Relaxed structures from a DFT study of Al(CH3)F adsorbed on Al/Ni-terminated NiAl(110)

They can include metastable forms and reference structures, such as a clean host or a free molecule. Learned potentials proposed many of the starting structures, and made any amorphous part.

A slab (Al33CFH3Ni32), relaxed in rev-vdW-DF2 with the first 32 atoms held:
70
Lattice="9.9787 0 0 -3.3262 9.408 0 0 0 22.5" pbc="T T F"
Ni 0 0 6
Al 2.495 0 6
Ni 4.989 0 6
Al 7.484 0 6
Al -0.832 2.352 6
Ni 1.663 2.352 6
Al 4.158 2.352 6
Ni 6.652 2.352 6
Ni -1.663 4.704 6
Al 0.832 4.704 6
Ni 3.326 4.704 6
Al 5.821 4.704 6
Al -2.495 7.056 6
Ni 0 7.056 6
Al 2.495 7.056 6
Ni 4.989 7.056 6
Al 0.832 1.176 8.037
Ni 3.326 1.176 8.037
Al 5.821 1.176 8.037
Ni 8.316 1.176 8.037
Ni 0 3.528 8.037
Al 2.495 3.528 8.037
Ni 4.989 3.528 8.037
Al 7.484 3.528 8.037
Al -0.832 5.88 8.037
Ni 1.663 5.88 8.037
Al 4.158 5.88 8.037
Ni 6.653 5.88 8.037
Ni -1.663 8.232 8.037
Al 0.832 8.232 8.037
Ni 3.326 8.232 8.037
Al 5.821 8.232 8.037
Ni 1.661 2.342 10.033
Ni 6.65 2.363 10.034
Al 9.14 2.353 10.037
Ni 3.334 4.709 10.033
Al 2.491 7.062 10.037
Ni 4.993 7.054 10.029
Al 7.481 7.058 10.037
Ni -3.323 9.405 10.029
Ni 1.652 9.407 10.034
Al 7.469 0.011 10.051
Al 4.154 2.354 10.067
Ni -1.657 4.733 10.073
Al 0.841 4.697 10.06
Al 5.823 4.706 10.067
Ni -0.025 7.041 10.073
Al -0.833 9.406 10.067
Ni 3.318 1.179 11.991
Ni 8.303 1.206 11.969
Ni 0.001 3.479 11.954
Ni 4.984 3.535 11.992
Ni 1.71 5.896 11.954
Ni 6.664 5.949 12.008
Ni -1.724 8.198 12.008
Ni 3.293 8.234 11.969
Al 5.756 8.278 12.099
Al 0.829 1.155 12.172
Al 5.809 1.184 12.16
Al 2.491 3.531 12.162
Al 7.47 3.549 12.155
Al 4.176 5.89 12.172
Al 0.806 8.238 12.155
Al -0.729 5.807 12.296
Al -2.463 7.033 14.042
F -0.98 5.983 14.197
C 6.845 7.498 15.813
H 5.998 8.197 15.754
H 6.506 6.596 16.347
H -2.342 7.969 16.418

A slab (Al33CFH3Ni32), relaxed in rev-vdW-DF2 with the first 32 atoms held:
70
Lattice="9.9787 0 0 -3.3262 9.408 0 0 0 22.5" pbc="T T F"
Ni 0 0 6
Al 2.495 0 6
Ni 4.989 0 6
Al 7.484 0 6
Al -0.832 2.352 6
Ni 1.663 2.352 6
Al 4.158 2.352 6
Ni 6.652 2.352 6
Ni -1.663 4.704 6
Al 0.832 4.704 6
Ni 3.326 4.704 6
Al 5.821 4.704 6
Al -2.495 7.056 6
Ni 0 7.056 6
Al 2.495 7.056 6
Ni 4.989 7.056 6
Al 0.832 1.176 8.037
Ni 3.326 1.176 8.037
Al 5.821 1.176 8.037
Ni 8.316 1.176 8.037
Ni 0 3.528 8.037
Al 2.495 3.528 8.037
Ni 4.989 3.528 8.037
Al 7.484 3.528 8.037
Al -0.832 5.88 8.037
Ni 1.663 5.88 8.037
Al 4.158 5.88 8.037
Ni 6.653 5.88 8.037
Ni -1.663 8.232 8.037
Al 0.832 8.232 8.037
Ni 3.326 8.232 8.037
Al 5.821 8.232 8.037
Ni 1.666 2.341 10.034
Al -0.825 2.35 10.037
Ni 6.655 2.361 10.033
Ni 3.337 4.705 10.034
Ni 8.312 4.707 10.029
Al 2.498 7.05 10.037
Al -2.492 7.054 10.037
Ni -0.004 7.058 10.029
Ni 1.655 9.403 10.033
Al 7.474 0.007 10.06
Al 4.161 2.349 10.067
Al 0.847 4.693 10.051
Al 5.822 4.706 10.067
Ni 5.015 7.071 10.074
Al -0.833 9.406 10.067
Ni 6.646 9.379 10.073
Ni 3.332 1.169 11.991
Ni 8.315 1.226 11.954
Ni 0.013 3.497 11.969
Ni 4.997 3.525 11.991
Ni 1.696 5.878 11.969
Ni 6.714 5.914 12.008
Ni -1.675 8.164 12.008
Ni 3.279 8.216 11.954
Al -0.767 5.834 12.099
Al 0.846 1.155 12.155
Al 5.825 1.173 12.162
Al 2.506 3.52 12.16
Al 7.487 3.549 12.172
Al 4.183 5.873 12.155
Al 0.813 8.222 12.172
Al 5.718 8.305 12.295
Al 7.452 7.081 14.042
F 5.965 8.127 14.196
H -0.965 5.985 15.758
C -1.864 6.616 15.816
H 7.349 6.069 16.387
H -1.606 7.525 16.382
